Relaxed structures: P21/m Zn3Mo2O9(001) on I4/mmm Ba4Sb2O(001)

1 cell of Zn3Mo2O9(001) on 2 of Ba4Sb2O(001), with [100] along [1-10]; the film is strained by +4.7% and −3.8% in the plane and −0.7% along its normal. The learned potential PET-MAD placed the film on the substrate, for up to three pairs of terminations. DFT then relaxed up to 6 Å on each side of the interface, with the rest of the substrate held and the rest of the film rigid, and the same atoms of each slab alone.

The interface (24 Ba, 12 Mo, 60 O, 12 Sb and 18 Zn atoms), relaxed in r2SCAN+rVV10:
126
Lattice="5.2513 5.2513 0 -5.2513 5.2513 0 0 0 60.48" pbc="T T F"
Ba 0 0.003 6.591
Ba 0 5.254 6.591
Sb -2.625 2.626 7.158
Sb 2.627 2.626 7.158
O -5.246 5.254 9.226
O 0.005 5.254 9.226
Ba 0.003 2.629 9.578
Ba -2.628 5.251 9.575
Ba 2.623 5.251 9.575
Ba 0.003 7.88 9.578
Sb -2.626 2.626 12.212
Sb 2.626 2.626 12.212
Ba 0 0 12.812
Ba 0 5.251 12.812
Ba -2.626 2.626 15.711
Ba 2.626 2.626 15.711
Sb 0 0 16.311
Sb 0 5.251 16.311
O -2.626 2.626 18.819
Ba 0 2.626 18.819
O 2.626 2.626 18.819
Ba -2.626 5.251 18.819
Ba 2.626 5.251 18.819
Ba 0 7.877 18.819
Sb 0 0 21.327
Sb 0 5.251 21.327
Ba -2.626 2.626 21.927
Ba 2.626 2.626 21.927
Ba 0 0 24.827
Ba 0 5.251 24.827
Sb -2.626 2.626 25.426
Sb 2.626 2.626 25.426
O -0.002 5.25 27.447
O -0.001 0.003 27.547
Ba -0.01 2.638 27.837
Ba -2.618 5.259 27.82
Ba 2.611 5.228 27.899
Ba 0.012 7.861 27.887
Sb -2.555 2.64 30.356
Sb -2.635 7.788 30.369
Ba 0.181 0.233 31.472
Ba -0.642 5.045 31.944
Zn 3.051 3.634 32.621
Zn 1.628 7.278 32.57
O 1.764 5.258 32.938
O -0.081 8.633 32.891
O -3.101 5.437 33.902
O 4.519 5.944 34.3
O -0.361 3.502 34.439
Zn 0.64 9.332 34.442
O 2.626 2.98 34.532
O 2.238 7.705 34.494
Zn 1.198 4.775 34.646
O -0.511 6.283 34.577
Mo -2.192 6.554 34.972
Mo -1.347 2.155 35.054
O 0.754 9.523 36.291
O 1.536 4.989 36.472
O -2.46 6.291 36.701
O -1.304 2.062 36.82
Mo 0.667 9.362 38.035
Mo 1.196 4.656 38.167
O -0.477 8.077 38.349
Zn -1.919 6.84 38.489
O 1.649 2.983 38.602
O -0.496 4.966 38.582
Zn -1.651 1.77 38.719
O 0.076 0.374 38.774
O -3.03 3.647 38.752
O 2.185 5.763 39.11
Zn 0.93 1.762 40.24
Zn -1.697 4.386 40.236
O -2.51 6.209 40.19
O -0.884 2.563 40.283
O -0.337 8.271 41.365
O 1.772 3.145 41.701
O -0.365 5.136 41.721
Zn -1.733 6.991 41.755
O 0.218 0.542 41.873
O -2.899 3.796 41.889
Zn -1.479 1.936 41.985
O 2.343 5.938 42.129
Mo 0.662 9.369 42.307
Mo 1.189 4.662 42.44
O -1.815 6.916 43.655
O -1.112 2.349 43.824
O 0.369 9.072 44.021
O 1.064 4.504 44.19
Mo -1.936 6.759 45.405
Mo -1.407 2.053 45.537
O -3.08 5.474 45.719
Zn 0.73 9.489 45.859
O 4.298 5.631 45.973
O 2.152 7.614 45.953
O 2.724 3.023 46.144
Zn 0.997 4.419 46.09
O -0.382 6.295 46.122
O -0.418 3.16 46.48
Zn 3.578 4.41 47.61
Zn 0.951 7.034 47.606
O 0.138 8.857 47.561
O 1.765 5.211 47.653
O -2.94 5.668 48.735
O 2.353 7.856 49.01
O 4.415 5.78 49.057
Zn -4.316 4.345 49.152
O 2.946 3.174 49.257
O -0.118 3.299 49.316
O -0.226 6.393 49.274
Zn 1.188 4.693 49.409
Mo -1.335 2.109 49.694
Mo -1.921 6.749 49.666
O 0.722 9.361 51.034
O 1.575 5.028 51.243
O -1.419 2.078 51.45
O -2.254 6.442 51.38
Mo 0.779 9.348 52.811
Mo 1.264 4.829 52.985
Zn -2.067 7.357 53.009
Zn -1.284 1.406 53.189
O 0.347 0.478 53.45
O 1.635 3.124 53.441
O -2.929 3.615 53.376
O -0.357 5.24 53.372
O -0.449 8.197 53.412
O 2.394 5.902 53.866

The strained slab of P21/m Zn3Mo2O9(001) alone (12 Mo, 54 O and 18 Zn atoms), relaxed in r2SCAN+rVV10:
84
Lattice="5.2513 5.2513 0 -5.2513 5.2513 0 0 0 34.56" pbc="T T F"
O -0.054 8.677 6.794
O 1.839 5.318 6.853
Zn 3.527 4.383 6.972
Zn 0.903 7.008 6.971
O -3.08 5.652 7.867
Zn 0.828 9.56 8.236
O 4.367 5.764 8.277
O 2.281 7.851 8.278
O 2.807 3.116 8.474
O -0.219 3.262 8.511
Zn 1.13 4.612 8.472
O -0.361 6.283 8.468
Mo -2.055 6.673 8.854
Mo -1.412 2.07 8.955
O 0.778 9.523 10.162
O 1.499 4.974 10.335
O -2.374 6.347 10.553
O -1.494 1.989 10.706
Mo 0.658 9.369 11.907
Mo 1.188 4.664 12.039
O -0.486 8.084 12.221
Zn -1.927 6.848 12.361
O 1.641 2.99 12.475
O -0.505 4.974 12.455
O 0.067 0.382 12.646
Zn -1.66 1.778 12.592
O -3.039 3.655 12.624
O 2.176 5.77 12.982
Zn 0.921 1.769 14.112
Zn -1.706 4.394 14.108
O -2.519 6.216 14.063
O -0.892 2.57 14.155
O -0.345 8.278 15.238
O 1.764 3.153 15.574
O -0.374 5.143 15.594
Zn -1.741 6.998 15.627
O 0.209 0.549 15.745
O -2.908 3.804 15.762
Zn -1.487 1.944 15.857
O 2.334 5.946 16.001
Mo 0.653 9.377 16.18
Mo 1.18 4.669 16.312
O -1.824 6.923 17.527
O -1.121 2.357 17.696
O 0.36 9.08 17.893
O 1.056 4.512 18.062
Mo -1.945 6.766 19.277
Mo -1.415 2.061 19.409
O -3.089 5.481 19.591
Zn 0.721 9.496 19.732
O 4.289 5.639 19.845
O 2.143 7.622 19.825
O 2.716 3.03 20.016
Zn 0.988 4.426 19.962
O -0.39 6.303 19.995
O -0.427 3.167 20.352
O 0.13 8.865 21.433
Zn 3.57 4.418 21.482
O 1.756 5.219 21.525
Zn 0.942 7.042 21.478
O -2.948 5.676 22.608
O 4.407 5.787 22.93
O 2.344 7.864 22.882
Zn -4.325 4.352 23.024
O 2.937 3.181 23.129
O -0.234 6.4 23.147
O -0.127 3.307 23.188
Zn 1.18 4.701 23.282
Mo -1.93 6.756 23.539
Mo -1.343 2.117 23.567
O 0.714 9.368 24.907
O 1.566 5.035 25.115
O -1.428 2.085 25.322
O -2.262 6.449 25.252
Mo 0.77 9.356 26.683
Mo 1.256 4.837 26.857
Zn -2.075 7.364 26.882
Zn -1.293 1.413 27.061
O -2.938 3.622 27.248
O -0.365 5.247 27.244
O 0.338 0.486 27.322
O 1.626 3.132 27.313
O -0.458 8.204 27.285
O 2.385 5.909 27.738

The interface (24 Ba, 12 Mo, 60 O, 12 Sb and 18 Zn atoms), relaxed in r2SCAN+rVV10:
126
Lattice="5.2513 5.2513 0 -5.2513 5.2513 0 0 0 60.48" pbc="T T F"
Ba 0 0.003 6.754
Ba 0 5.254 6.754
Sb -2.625 2.626 7.321
Sb 2.627 2.626 7.321
O -5.246 5.254 9.39
O 0.005 5.254 9.39
Ba 0.003 2.629 9.741
Ba -2.628 5.251 9.738
Ba 2.623 5.251 9.738
Ba 0.003 7.88 9.741
Sb -2.626 2.626 12.375
Sb 2.626 2.626 12.375
Ba 0 0 12.975
Ba 0 5.251 12.975
Ba -2.626 2.626 15.874
Ba 2.626 2.626 15.874
Sb 0 0 16.474
Sb 0 5.251 16.474
O -2.626 2.626 18.982
Ba 0 2.626 18.982
O 2.626 2.626 18.982
Ba -2.626 5.251 18.982
Ba 2.626 5.251 18.982
Ba 0 7.877 18.982
Sb 0 0 21.491
Sb 0 5.251 21.491
Ba -2.626 2.626 22.09
Ba 2.626 2.626 22.09
Ba 0 0 24.99
Ba 0 5.251 24.99
Sb -2.626 2.626 25.59
Sb 2.626 2.626 25.59
O -0.031 5.252 27.68
O 0.014 0.013 27.893
Ba -2.613 5.241 28.043
Ba 2.593 5.246 27.993
Ba -0.016 7.86 27.975
Ba 0.021 2.653 28.101
Sb 2.574 7.756 30.441
Sb 2.601 2.807 30.726
Ba -0.066 10.363 30.985
Ba -0.186 5.558 31.499
Zn -2.492 2.54 33.057
O -0.808 3.679 33.067
O -0.01 0.969 33.185
O 1.211 9.099 33.307
Zn -2.146 8.016 33.41
O -2.269 6.007 33.557
O 1.094 5.447 33.837
Mo -3.926 5.464 34.049
Mo 0.268 4.023 34.435
O 1.42 2.687 34.552
O -2.161 2.383 34.992
O -1.335 8.485 35.191
O -4.179 5.359 35.773
O -0.532 4.301 35.992
Mo -2.207 2.358 36.774
Mo -1.719 8.214 36.917
O 1.866 6.343 37.08
O 1.862 3.293 37.36
Zn 0.365 5.283 37.403
O -1.319 6.55 37.426
O -0.685 1.802 37.529
O -2.804 3.794 37.613
Zn -4.663 5.332 37.589
O -0.75 9.273 37.938
O -0.194 4.468 39.019
Zn 0.619 2.646 39.064
Zn -2.005 5.272 39.068
O -3.819 6.073 39.111
O 1.979 6.53 40.193
O 1.951 3.395 40.549
O -1.163 6.656 40.529
Zn 0.583 5.25 40.583
O -0.583 2.056 40.718
O -2.717 4.052 40.701
Zn -4.414 5.447 40.813
O -0.592 9.449 40.957
Mo -2.274 2.377 41.135
Mo -1.747 8.172 41.268
O 0.501 5.175 42.483
O -4.048 5.86 42.652
O 2.685 7.332 42.849
O -1.871 8.015 43.018
Mo 0.38 5.018 44.233
Mo -4.342 5.564 44.365
O -0.764 3.733 44.547
Zn -2.205 2.497 44.687
O -3.889 3.89 44.801
O 4.468 5.874 44.781
Zn -1.938 7.929 44.918
O 1.934 4.555 44.95
O -0.211 6.533 44.972
O -3.353 6.67 45.308
Zn 3.267 5.294 46.434
O 2.454 7.117 46.389
Zn 0.643 7.921 46.438
O -1.171 8.722 46.481
O -0.624 3.927 47.564
O -0.652 0.792 47.92
O -3.766 4.053 47.9
Zn -2.02 2.647 47.953
O 2.065 4.704 48.088
O -0.069 6.7 48.071
Zn -1.766 8.095 48.183
O -3.195 6.846 48.327
Mo 0.375 5.025 48.506
Mo -4.35 5.569 48.638
O -2.199 2.453 49.842
O -1.317 8.594 49.987
O 0.065 4.718 50.207
O -4.459 5.43 50.381
Mo -2.275 2.375 51.595
Mo -1.641 8.269 51.685
O 1.789 6.43 52.037
O 1.921 3.424 52.07
Zn 0.434 5.098 52.07
O -1.225 6.582 52.071
O -0.723 1.828 52.271
O -2.83 3.922 52.276
Zn -4.529 5.374 52.31
O -0.623 9.295 52.671
Zn 0.658 2.686 53.565
Zn -1.97 5.312 53.566
O -0.296 4.36 53.663
O -3.629 6.275 53.726

The strained slab of P21/m Zn3Mo2O9(001) alone (12 Mo, 54 O and 18 Zn atoms), relaxed in r2SCAN+rVV10:
84
Lattice="5.2513 5.2513 0 -5.2513 5.2513 0 0 0 34.56" pbc="T T F"
O -0.856 3.8 6.807
O 1.203 9.2 7.248
O -0.754 0.833 7.308
O 1.903 4.432 7.31
O -0.057 6.568 7.251
O -3.221 6.725 7.308
Zn -2.415 2.995 7.471
Mo 0.284 4.854 7.696
Zn -1.609 7.608 7.652
Mo -4.469 5.585 7.884
O -2.266 2.383 9.233
O -1.426 8.489 9.306
O -0.033 4.654 9.436
O -4.428 5.565 9.66
Mo 2.884 7.569 10.987
Mo -1.775 8.183 11.016
Zn 0.358 4.979 11.272
O 1.667 6.375 11.349
O 1.774 3.276 11.398
O -1.401 6.505 11.429
Zn -4.633 5.334 11.538
O -2.864 3.893 11.638
O -0.803 1.827 11.675
O -0.765 9.27 11.952
O -0.209 4.465 13.033
Zn 0.603 2.642 13.078
Zn -2.021 5.269 13.082
O -3.834 6.07 13.125
O 1.964 6.527 14.208
O -1.178 6.652 14.544
O 1.936 3.392 14.564
Zn 0.568 5.247 14.597
O -0.598 2.052 14.732
O -2.732 4.049 14.715
Zn -4.429 5.444 14.827
O -0.608 9.445 14.971
Mo -2.289 2.374 15.15
Mo -1.762 8.169 15.283
O 0.485 5.172 16.497
O -4.063 5.857 16.666
O 2.669 7.328 16.863
O -1.886 8.011 17.032
Mo 0.365 5.015 18.247
Mo -4.357 5.561 18.379
O -0.78 3.73 18.561
Zn -2.221 2.493 18.702
O 4.453 5.87 18.795
O 1.347 9.138 18.815
Zn -1.953 7.926 18.932
O 1.919 4.551 18.965
O -0.226 6.53 18.986
O -3.369 6.667 19.323
Zn 3.252 5.29 20.448
O 2.439 7.113 20.403
Zn 0.628 7.917 20.452
O -1.186 8.718 20.495
O -0.639 3.924 21.578
O -0.667 0.789 21.934
O -3.781 4.049 21.914
Zn -2.035 2.644 21.967
O 2.05 4.7 22.102
O -0.084 6.697 22.085
Zn -1.781 8.092 22.197
O -3.211 6.842 22.341
Mo 0.359 5.022 22.52
Mo -4.365 5.566 22.653
O -2.214 2.45 23.857
O -1.332 8.591 24.001
O 0.05 4.714 24.222
O -4.475 5.427 24.396
Mo -2.29 2.372 25.609
Mo -1.657 8.265 25.699
O 1.906 3.421 26.084
Zn 0.419 5.095 26.084
O 1.774 6.427 26.051
O -1.24 6.578 26.086
O -0.739 1.824 26.285
O -2.845 3.918 26.29
Zn -4.544 5.37 26.324
O -0.638 9.292 26.685
Zn 0.643 2.683 27.579
Zn -1.986 5.309 27.581
O -0.311 4.357 27.677
O -3.645 6.272 27.74

The interface (24 Ba, 12 Mo, 60 O, 12 Sb and 18 Zn atoms), relaxed in r2SCAN+rVV10:
126
Lattice="5.2513 5.2513 0 -5.2513 5.2513 0 0 0 64" pbc="T T F"
Ba 0 0.003 7.08
Ba 0 5.254 7.08
Sb -2.625 2.626 7.647
Sb 2.627 2.626 7.647
O -5.246 5.254 9.716
O 0.005 5.254 9.716
Ba 0.003 2.629 10.067
Ba -2.628 5.251 10.064
Ba 2.623 5.251 10.064
Ba 0.003 7.88 10.067
Sb -2.626 2.626 12.701
Sb 2.626 2.626 12.701
Ba 0 0 13.301
Ba 0 5.251 13.301
Ba -2.626 2.626 16.2
Ba 2.626 2.626 16.2
Sb 0 0 16.8
Sb 0 5.251 16.8
O -2.626 2.626 19.308
Ba 0 2.626 19.308
O 2.626 2.626 19.308
Ba -2.626 5.251 19.308
Ba 2.626 5.251 19.308
Ba 0 7.877 19.308
Sb 0 0 21.817
Sb 0 5.251 21.817
Ba -2.626 2.626 22.416
Ba 2.626 2.626 22.416
Ba 0 0 25.316
Ba 0 5.251 25.316
Sb -2.626 2.626 25.916
Sb 2.626 2.626 25.916
O -0.001 5.244 28.038
O -0.001 10.495 28.078
Ba -0.002 2.62 28.414
Ba -2.622 5.242 28.415
Ba 2.619 5.243 28.395
Ba -0.002 7.864 28.395
Sb -2.629 7.861 30.968
Sb 2.621 7.858 30.968
Ba -0.041 10.436 31.777
Ba 0.047 5.266 31.892
O -0.253 10.047 34.351
O 0.202 5.256 34.52
O -1.496 3.474 35.978
Mo 0.09 10.334 36.023
Mo -0.246 4.75 36.117
O -3.883 6.332 36.141
O 3.864 5.664 36.832
O 0.708 8.808 36.787
O 1.209 4.072 36.956
O -0.898 6.153 37
Zn 2.519 7.799 36.96
Zn -2.956 7.543 37.139
O 1.77 6.797 38.339
Zn 2.607 4.989 38.359
Zn -0.104 7.539 38.372
O -1.916 8.357 38.439
O -1.4 3.631 39.45
O 3.875 5.705 39.899
Zn 2.474 7.588 39.939
O 0.694 8.903 39.862
O 1.351 4.284 40.022
O -0.7 6.353 40.049
O -3.869 6.417 40.099
Zn -2.562 7.824 40.168
Mo -0.34 4.662 40.448
Mo -5.065 5.205 40.581
O 2.434 7.459 41.795
O -2.114 8.144 41.964
O -0.633 4.365 42.161
O 0.062 10.299 42.33
Mo 2.313 7.303 43.545
Mo -2.409 7.848 43.677
O 1.169 6.017 43.859
Zn -0.272 4.781 43.999
O 1.15 2.907 44.093
O -1.956 6.175 44.113
Zn -0.005 10.214 44.23
O -1.384 1.588 44.263
O -3.529 3.566 44.284
O -1.42 8.955 44.62
Zn -0.051 2.327 45.746
O -0.864 4.15 45.701
Zn -2.675 4.954 45.75
O -4.489 5.755 45.793
O 1.31 6.212 46.876
O 1.281 3.076 47.232
O -1.833 6.337 47.212
Zn -0.086 4.931 47.265
O -1.253 1.737 47.4
O -3.387 3.734 47.383
Zn -5.083 5.128 47.495
O -1.262 9.13 47.639
Mo 2.308 7.31 47.818
Mo -2.416 7.854 47.951
O -0.169 4.856 49.165
O -4.717 5.541 49.334
O 2.015 7.013 49.532
O -2.541 7.696 49.701
Mo -0.29 4.699 50.916
Mo -5.012 5.245 51.047
O -1.434 3.414 51.23
Zn 2.274 7.511 51.314
O 0.631 8.802 51.444
O 3.812 5.571 51.45
O 1.255 4.237 51.639
Zn -2.488 7.52 51.601
O -0.85 6.217 51.654
O -3.974 6.316 52.001
O 1.812 6.828 53.033
Zn 2.598 4.976 53.122
O -1.818 8.408 53.174
Zn 0.067 7.748 53.304
Zn -2.15 2.454 54.079
O -1.139 3.966 54.172
O 4.138 6.05 54.368
O 1.015 9.223 54.356
Zn -2.508 7.692 54.776
O 1.609 4.444 54.878
O -0.581 6.67 54.95
Mo -0.099 4.934 55.254
Mo -4.946 5.336 55.268
O -3.713 6.595 55.628
O -0.299 9.957 56.713
O -0.457 4.52 56.844

The strained slab of P21/m Zn3Mo2O9(001) alone (12 Mo, 54 O and 18 Zn atoms), relaxed in r2SCAN+rVV10:
84
Lattice="5.2513 5.2513 0 -5.2513 5.2513 0 0 0 35.84" pbc="T T F"
O -0.234 9.966 6.682
O 0.259 5.256 7.003
O -1.567 3.439 8.2
Mo 0.071 10.28 8.304
O -3.913 6.298 8.412
Mo -0.306 4.69 8.486
O 3.807 5.624 9.071
O 0.683 8.752 9.097
Zn 2.493 7.703 9.174
O 1.094 3.983 9.371
O -1.012 6.107 9.386
Zn -2.773 7.275 9.433
Zn 2.547 4.899 10.503
O 1.774 6.745 10.618
Zn -0.079 7.529 10.658
O -1.926 8.316 10.729
O -1.398 3.581 11.76
O 3.873 5.67 12.177
Zn 2.611 7.388 12.211
O 0.665 8.886 12.159
O 1.351 4.272 12.346
O -0.684 6.311 12.348
O -3.863 6.385 12.431
Zn -2.609 7.852 12.447
Mo -0.346 4.629 12.736
Mo -5.07 5.173 12.869
O 2.429 7.427 14.084
O -2.12 8.111 14.252
O -0.639 4.332 14.45
O 0.057 10.266 14.619
Mo 2.308 7.27 15.834
Mo -2.414 7.816 15.966
O 1.164 5.985 16.148
Zn -0.278 4.748 16.288
O 1.145 2.874 16.381
O -1.961 6.142 16.401
Zn -0.01 10.181 16.519
O -1.389 1.555 16.551
O -3.534 3.533 16.573
O -1.425 8.922 16.909
Zn -0.056 2.294 18.035
O -0.869 4.117 17.99
Zn -2.68 4.921 18.039
O -4.494 5.722 18.082
O 1.304 6.179 19.164
O 1.276 3.044 19.52
O -1.838 6.304 19.5
Zn -0.092 4.899 19.554
O -1.258 1.704 19.689
O -3.392 3.701 19.672
Zn -5.089 5.096 19.784
O -1.267 9.097 19.928
Mo 2.303 7.277 20.106
Mo -2.422 7.821 20.239
O -0.174 4.824 21.454
O -4.723 5.508 21.623
O 2.01 6.98 21.82
O -2.546 7.663 21.989
Mo -0.295 4.667 23.204
Mo -5.017 5.213 23.336
O -1.439 3.382 23.518
Zn 2.268 7.479 23.602
O 3.807 5.538 23.739
O 0.626 8.77 23.732
O 1.249 4.204 23.928
O -0.855 6.184 23.942
Zn -2.494 7.487 23.89
O -3.979 6.283 24.29
O 1.807 6.795 25.321
Zn 2.593 4.943 25.41
O -1.824 8.375 25.462
Zn 0.062 7.715 25.593
Zn -2.155 2.421 26.367
O -1.145 3.934 26.46
O 1.01 9.19 26.645
O 4.133 6.018 26.657
Zn -2.513 7.659 27.064
O 1.604 4.411 27.166
O -0.587 6.637 27.239
Mo -0.104 4.901 27.542
Mo -4.951 5.303 27.557
O -3.718 6.562 27.917
O -0.304 9.924 29.001
O -0.462 4.487 29.132
